Relaxed point defects in Hf2V2C3 (C2/m)

Each is one defect in a periodic cell, named by the atoms that it adds and removes. Nearby atoms may have rearranged, and its site needn't be the most stable one. Unless it was free, the lattice is the bulk crystal's, which may come from another functional.

One interstitial S atom (C30Hf20SV20), relaxed in r2SCAN with the lattice free:
71
Lattice="3.7785 7.8912 5.0369 -3.7785 7.8912 -5.0369 -3.2279 0 10.0907" pbc="T T T"
V -2.733 7.887 -3.316
C -2.343 4.701 -1.303
C -2.343 7.924 -1.303
C -2.299 11.039 -1.32
Hf -3.941 6.312 -0.776
Hf -3.928 9.476 -0.782
C -0.054 6.312 0.13
Hf -1.498 4.727 0.8
Hf -1.498 7.898 0.8
Hf -1.464 11.04 0.775
C -3.11 6.312 1.313
C -3.093 9.477 1.313
V 1.074 3.144 1.724
V 1.08 6.312 1.727
V -4.334 7.9 1.723
V 1.074 9.481 1.724
V 1.046 12.629 1.721
V -2.687 3.144 3.305
V -2.693 6.312 3.303
V -2.687 9.481 3.305
V -2.659 12.629 3.309
C -3.94 4.733 3.706
C 1.497 6.312 3.716
C -3.94 7.891 3.706
C 1.48 9.477 3.717
C -3.919 11.056 3.724
Hf -0.115 4.727 4.229
Hf -5.552 6.312 4.241
Hf -0.115 7.898 4.229
Hf -5.537 9.477 4.25
Hf -0.149 11.04 4.255
C -1.559 6.312 4.9
C -1.614 0.011 5.042
C -1.616 3.168 5.036
C -1.616 9.457 5.036
C -1.614 12.614 5.042
Hf -3.114 4.722 5.76
Hf 2.328 6.312 5.806
Hf -3.114 7.903 5.76
Hf 2.315 9.476 5.812
Hf -3.082 11.039 5.834
C 0.73 4.701 6.332
C -4.835 6.312 6.326
C 0.73 7.924 6.332
C 0.686 11.039 6.35
C -4.701 9.46 6.36
V -0.421 6.312 6.696
V -0.532 3.145 6.756
V -0.532 9.479 6.756
V -0.556 12.616 6.76
S -2.42 6.312 7.56
V 1.12 7.887 8.345
V -4.309 3.145 8.365
V -4.42 6.312 8.425
V -4.309 9.479 8.365
V -4.285 12.616 8.36
C -0.006 6.312 8.794
C -0.14 9.46 8.761
Hf -1.759 11.039 9.287
Hf -1.727 4.722 9.36
Hf -1.727 7.903 9.36
C -3.227 0.011 10.079
C -3.224 3.168 10.084
C -3.224 9.457 10.084
C -3.227 12.614 10.079
Hf 0.711 6.312 10.879
Hf 0.696 9.477 10.87
C -0.901 4.733 11.415
C -0.901 7.891 11.415
C -0.922 11.056 11.396
V -0.507 7.9 13.397
